Relaxed surfaces of KPCu2Se4 (P3121)

Miller indices refer to the conventional cell with roughly a = 6.5 Å, c = 16.3 Å. A slab's termination, or an adsorbate's site, needn't be the most stable one. Unless it was free, the lattice is the bulk crystal's, which may come from another functional.

A (01-13) slab (30 Cu, 15 K, 15 P and 60 Se atoms), relaxed in r2SCAN+rVV10 with the first 41 atoms held:
120
Lattice="6.3216 0 0 -3.1608 22.8434 0 0 0 37.9758" pbc="T T F"
Cu 4.736 10.214 15.997
Se 0.026 14.782 16.249
Cu 2.434 6.586 16.411
Se 3.581 12.277 16.477
P -0.902 20.138 16.51
Se 1.317 20.47 16.624
Se 1.463 2.817 16.93
Cu 5.473 3.506 16.872
Se -1.489 18.014 16.899
Se 4.585 5.764 17.129
K 1.689 17.32 17.465
P -1.356 13.648 17.596
K 1.689 9.976 17.727
Se -1.736 21.531 18.062
Cu 2.313 0.946 18.32
Se 4.624 1.635 18.262
Se 4.832 9.281 18.293
Se 1.317 6.825 18.568
P -0.902 7.157 18.682
Se 3.581 15.018 18.714
Cu 2.434 20.709 18.781
Se 0.026 12.513 18.942
Cu -1.585 17.081 19.195
K 2.944 4.194 19.498
Cu 1.575 14.151 19.802
Se 3.187 18.718 20.054
Cu -0.727 10.523 20.216
P 5.419 1.231 20.315
Se 0.42 16.213 20.283
Se 1.317 1.563 20.429
Se 4.624 6.753 20.735
Cu 2.313 7.442 20.677
Se 1.671 21.95 20.704
Se 1.424 9.7 20.934
K -1.472 21.256 21.27
P 1.805 17.584 21.401
K -1.472 13.912 21.532
Se 4.585 2.624 21.867
Cu 5.473 4.882 22.125
Se 1.463 5.571 22.067
Se 1.671 13.218 22.098
Se -0.079 6.915 8.566
Se 3.517 4.558 8.76
Se 1.546 20.962 9.225
Cu -0.558 21.609 9.583
Cu 1.674 5.721 9.652
K 1.51 9.436 9.85
P 4.893 5.814 9.898
K 1.636 2.134 9.962
Se 4.78 1.496 10.592
Se 1.786 16.645 10.582
P 2.079 22.231 10.986
Se 3.505 7.169 11.111
Se -2.034 21.81 11.226
Se -0.049 4.656 11.289
K -0.151 19.078 11.706
Cu 0.059 15.633 11.854
Cu 1.574 6.191 12.189
Se 3.114 10.822 12.342
Cu 4.531 8.929 12.374
Cu 5.515 2.56 12.603
Se 0.433 8.303 12.673
P 2.361 16.21 12.659
Se 1.704 14.091 13.012
Se -1.734 16.573 12.957
Se 1.328 21.681 13.024
Se 1.411 1.89 13.27
Cu -0.915 22.482 13.272
K -1.539 13.345 13.673
P 1.805 9.737 13.776
K 4.847 5.957 13.954
Se 1.505 17.63 14.215
Se -1.694 20.506 14.443
Se 1.658 5.355 14.493
Cu 2.305 19.895 14.514
Se 4.455 2.873 14.757
P 2.238 3.228 14.881
Se 0.43 11.088 14.906
Cu -0.613 16.808 15.05
Se 3.22 8.58 15.084
Cu 1.573 13.197 15.316
K 6.072 0.249 15.68
Se 4.469 10.748 22.374
P 2.251 11.089 22.508
Se 0.399 18.935 22.528
Cu 2.426 1.89 22.643
Se 3.21 16.482 22.745
Cu 1.584 20.984 23.065
K -0.152 8.116 23.311
Cu -1.588 18.035 23.756
Se 0.059 22.684 23.85
Cu 2.584 14.435 23.938
P 2.181 5.15 24.144
Se -2.682 20.177 24.088
Se 4.432 5.455 24.153
Cu -0.877 11.257 24.535
Se 1.624 3.059 24.575
Se 1.465 10.708 24.569
Se -1.617 13.576 24.74
P -1.323 21.589 25.292
K 4.783 2.429 25.367
K 1.65 17.941 25.443
Cu 1.813 21.633 25.558
Se 1.49 6.494 25.81
Se 4.557 9.352 25.825
Cu -0.827 6.227 26.05
Cu 2.212 8.825 25.983
Se 1.463 14.614 26.024
Se -1.419 17.115 25.999
P -0.765 14.983 26.31
Se 0.46 0.055 26.355
Se 0.027 20.561 26.658
Cu 3.248 15.535 27.152
K 3.07 12.031 27.289
P -1.032 8.874 27.931
Se 1.141 9.481 28.058
Se 4.849 6.694 28.246
Cu 2.947 8.108 28.378
Se -1.326 14.519 28.372
Se 4.291 9.945 29.516

A (01-16) slab (30 Cu, 15 K, 15 P and 60 Se atoms), relaxed in r2SCAN+rVV10 with the first 44 atoms held:
120
Lattice="6.3216 0 0 0 36.4837 0 0 0 27.6865" pbc="T T F"
Se 4.832 0.151 11.815
Se 4.585 3.856 11.82
Se 1.463 12.353 11.835
Cu 1.575 31.538 11.906
Se 1.317 16.672 12.136
P 5.419 17.023 12.141
Se 0.42 29.429 12.094
Se 0.026 33.362 12.209
Cu 5.594 20.7 12.545
K 1.689 36.153 12.57
K 4.85 24.33 12.734
Cu 2.434 3.3 12.759
Se 3.187 27.121 13.095
P 2.258 6.976 13.163
Se 4.477 7.327 13.168
Se 3.581 31.055 13.21
Cu 4.736 28.945 13.398
Se 4.624 11.646 13.469
Se 1.424 20.143 13.484
Se 1.671 23.848 13.489
Cu 2.313 11.011 13.74
K 2.944 14.464 13.843
P 4.966 32.706 13.843
Cu 2.313 17.918 13.947
Se 1.671 5.08 14.198
Se 1.424 8.785 14.202
Se 4.624 17.282 14.217
Cu 4.736 36.467 14.288
Se 4.477 21.601 14.519
P 2.258 21.952 14.523
Se 3.581 34.358 14.477
Se 3.187 1.808 14.592
Cu 2.434 25.629 14.927
K 4.85 4.598 14.953
Cu 5.594 8.229 15.142
K 1.689 29.259 15.116
P 5.419 11.906 15.546
Se 0.026 32.05 15.477
Se 1.317 12.256 15.55
Se 0.42 35.984 15.592
Cu 1.575 33.874 15.781
Se 1.463 16.575 15.852
Se 4.585 25.072 15.867
Se 4.832 28.777 15.871
K 4.97 15.144 7.91
Se 2.282 17.321 8.019
K 0.487 19.965 8.231
Se 3.689 20.841 8.427
Se 4.642 34.068 8.462
Se 4.688 1.795 8.706
Se 1.736 14.037 8.678
Se 1.274 10.254 8.755
P 2.551 33.748 8.787
K 3.052 4.741 9.001
Se 4.695 7.522 8.996
Cu 5.107 9.782 9.018
P 4.755 22.69 9.107
Se 1.366 35.564 9.24
Cu 3.396 18.616 9.481
Se 1.858 31.831 9.491
Cu 2.653 0.99 9.592
Cu 2.705 8.57 9.617
Se 4.447 11.934 9.603
P 2.163 12.132 9.721
Se 3.356 24.373 9.672
Se 3.088 28.305 9.752
K 4.952 31.076 9.945
Cu 2.449 16.022 9.971
Cu 4.448 26.417 10.188
Cu 5.705 34.926 10.432
Se 6.284 22.144 10.688
P 5.393 2.084 10.77
Se 1.308 2.522 10.788
Se 0.382 26.085 10.777
Se 1.503 6.871 11.023
Se 5.045 18.922 11.041
Cu 1.45 23.962 11.036
Cu 5.449 6.715 11.081
Se 4.513 15.243 11.108
P 1.786 27.742 11.416
Cu 5.452 12.976 11.549
K 6.155 9.637 11.676
K 6.155 19.291 16.01
Cu 5.452 15.952 16.138
P 1.786 1.187 16.27
Se 5.045 10.006 16.646
Se 4.513 13.685 16.578
Cu 5.449 22.214 16.605
Cu 1.45 4.966 16.651
Se 1.503 22.057 16.664
Se 0.382 2.843 16.91
Se 1.308 26.407 16.899
P 5.393 26.845 16.917
Se 6.284 6.785 16.999
Cu 5.705 30.486 17.255
Cu 4.448 2.511 17.499
Cu 2.449 12.907 17.715
K 4.952 34.336 17.742
Se 3.088 0.623 17.935
Se 3.356 4.555 18.014
P 2.163 16.797 17.965
Se 4.447 16.995 18.084
Cu 2.705 20.358 18.07
Cu 2.653 27.938 18.094
Cu 3.396 10.313 18.206
Se 1.858 33.581 18.195
Se 1.366 29.848 18.447
P 4.755 6.239 18.579
Cu 5.107 19.147 18.668
Se 4.695 21.407 18.691
K 3.052 24.188 18.685
Se 1.274 18.675 18.932
P 2.551 31.664 18.9
Se 1.736 14.892 19.009
Se 4.688 27.134 18.98
Se 4.642 31.344 19.224
Se 3.689 8.088 19.259
K 0.487 8.963 19.456
Se 2.282 11.608 19.668
K 4.97 13.785 19.777

A (10-12) slab (18 Cu, 9 K, 9 P and 36 Se atoms), relaxed in r2SCAN+rVV10 with the first 36 atoms held:
72
Lattice="6.3216 0 0 0 19.2863 0 0 0 30.9298" pbc="T T F"
Se 4.624 7.913 12.043
P 5.419 10.004 12.104
Se 0.42 16.127 12.287
Se 1.424 3.011 12.662
Cu 2.313 8.083 12.712
Se 3.187 13.734 12.924
K 1.689 19.088 12.916
Cu 4.736 17.342 12.964
Se 4.832 0.474 13.508
K 6.104 5.605 13.822
P 1.805 15.249 13.822
Se 4.832 10.737 14.136
K 1.689 11.409 14.728
Cu 4.736 13.155 14.68
Se 3.187 16.763 14.72
Cu 2.313 3.127 14.932
Se 1.424 8.2 14.982
Se 0.42 14.37 15.357
P 5.419 1.206 15.54
Se 4.624 3.298 15.601
Cu 5.594 9.043 15.676
Se 1.317 1.148 15.886
Se 4.477 6.955 16.265
Se 1.463 4.805 16.55
Cu 2.434 18.346 16.475
P 2.258 6.896 16.611
Se 3.581 13.019 16.794
Cu 5.473 4.975 17.219
Se 4.585 19.189 17.169
Se 0.026 10.626 17.431
K 4.85 15.98 17.423
Cu 1.575 14.234 17.471
Se 1.671 16.652 18.015
K 2.944 2.497 18.329
P 4.966 12.14 18.329
Se 1.671 7.629 18.643
Se 3.613 19.136 7.716
K 5.048 2.865 8.278
Se 0.061 16.853 8.34
Se 1.915 3.356 8.981
Cu 2.042 0.949 9.068
P 4.967 18.29 9.222
K 4.992 14.434 10.149
Se 6.315 0.56 10.184
Cu 1.41 16.989 10.268
Se 4.536 11.256 10.524
Se 3.65 17.35 10.835
Cu 5.686 6.17 10.911
Se 1.663 6.372 10.933
P 2.322 4.229 10.974
Se 4.565 4.165 11.283
Se 1.283 9.904 11.567
Cu 2.593 11.793 11.761
Cu 5.637 2.107 11.954
Cu 1.834 11.757 18.445
Se 0.13 13.559 19.303
Se 4.622 5.117 19.416
K 4.839 8.337 19.408
Cu 5.342 0.139 19.458
Cu 2.282 5.552 19.661
Se 3.633 11.417 19.899
Se 1.352 0.188 20.075
P 2.2 17.38 20.068
Cu 5.787 15.534 20.395
Se 4.428 17.434 20.49
Se 4.674 1.791 21.135
Cu 2.352 1.998 21.177
Se 1.335 4.064 21.225
P 5.359 4.007 21.26
Se 1.395 16.085 21.651
K 6.221 18.858 22.893
Se 4.584 4.878 22.999

A (10-12) slab (30 Cu, 15 K, 15 P and 60 Se atoms), relaxed in r2SCAN+rVV10 with the first 36 atoms held:
120
Lattice="6.3216 0 0 0 19.2863 0 0 0 39.9435" pbc="T T F"
Se 1.463 4.805 16.55
P 2.258 6.896 16.611
Se 3.581 13.019 16.794
Cu 5.473 4.975 17.219
Se 4.585 19.189 17.169
Se 0.026 10.626 17.431
K 4.85 15.98 17.423
Cu 1.575 14.234 17.471
Se 1.671 16.652 18.015
K 2.944 2.497 18.329
P 4.966 12.14 18.329
Se 1.671 7.629 18.643
K 4.85 8.301 19.235
Cu 1.575 10.047 19.187
Se 0.026 13.655 19.227
Cu 5.473 0.019 19.439
Se 4.585 5.092 19.489
Se 3.581 11.262 19.864
P 2.258 17.385 20.047
Se 1.463 0.19 20.108
Cu 2.434 5.935 20.183
Se 4.477 17.326 20.393
Se 1.317 3.847 20.772
Cu 5.594 15.238 20.982
Se 4.624 1.697 21.056
P 5.419 3.788 21.118
Se 0.42 9.911 21.301
Cu 2.313 1.867 21.726
Se 1.424 16.081 21.675
Se 3.187 7.518 21.937
K 1.689 12.872 21.93
Cu 4.736 11.126 21.978
Se 4.832 13.544 22.522
P 1.805 9.032 22.836
K 6.104 18.676 22.836
Se 4.832 4.521 23.15
Se 3.612 19.151 7.727
K 5.066 2.864 8.257
Se 0.075 16.892 8.344
Se 1.934 3.362 8.976
Cu 2.033 0.946 9.082
P 4.966 18.306 9.235
K 5.027 14.415 10.086
Se 6.311 0.583 10.205
Cu 1.401 17.02 10.297
Se 4.454 11.223 10.533
Se 3.656 17.34 10.841
Se 1.641 6.39 10.903
P 2.359 4.254 10.951
Cu 5.661 6.255 10.983
Se 4.605 4.2 11.236
Se 1.228 9.907 11.56
Cu 2.528 11.808 11.793
Cu 5.689 2.168 11.985
P 5.366 10 12.113
Se 4.553 7.923 12.164
Se 0.352 16.147 12.275
Se 1.525 3.01 12.643
Cu 2.219 8.04 12.671
Se 3.191 13.792 12.811
K 1.719 19.102 12.935
Cu 4.722 17.402 13.002
Se 4.855 0.504 13.506
P 1.771 15.276 13.796
K 6.149 5.539 13.863
Se 4.869 10.751 14.167
Cu 4.69 13.166 14.631
Se 3.166 16.76 14.72
K 1.701 11.358 14.791
Cu 2.327 3.134 14.932
Se 1.411 8.178 14.966
Se 0.422 14.341 15.327
P 5.427 1.208 15.549
Se 4.628 3.294 15.618
Cu 5.594 9.028 15.68
Se 1.323 1.156 15.894
Se 4.476 6.95 16.266
Cu 2.428 18.351 16.482
Cu 4.721 6.926 23.696
Se 3.18 10.557 23.719
K 1.675 5.182 23.778
Cu 2.346 16.218 23.91
Se 1.479 1.996 24.032
Se 0.409 8.142 24.379
P 5.449 14.296 24.531
Se 4.661 16.378 24.541
Cu 5.651 2.852 24.673
Se 1.342 14.241 24.881
Se 4.552 0.79 25.343
Cu 2.443 12.161 25.466
Se 1.546 17.885 25.512
P 2.333 0.701 25.677
Se 3.573 6.865 25.846
Cu 5.566 18.007 26.129
Se 4.598 13.001 26.16
K 4.869 9.826 26.362
Cu 1.511 7.987 26.543
Se 6.253 4.358 26.62
Se 1.712 10.452 26.994
K 3.029 15.645 27.259
Cu 1.798 5.552 27.415
P 4.883 5.931 27.454
Se 1.739 1.354 27.693
Se 0.076 7.36 28.384
Cu 5.371 13.249 28.439
Se 4.734 18.188 28.351
K 4.868 2.106 28.594
Cu 2.401 18.582 28.703
Se 3.515 5.225 28.986
P 2.218 11.214 29.035
Se 1.39 13.316 29
Cu 5.774 9.379 29.384
Se 4.44 11.282 29.485
Se 4.722 14.906 30.124
Cu 2.403 15.093 30.124
P 5.424 17.116 30.226
Se 1.404 17.157 30.283
Se 1.4 9.935 30.623
K 6.306 12.716 31.859
Se 4.616 18.054 31.919
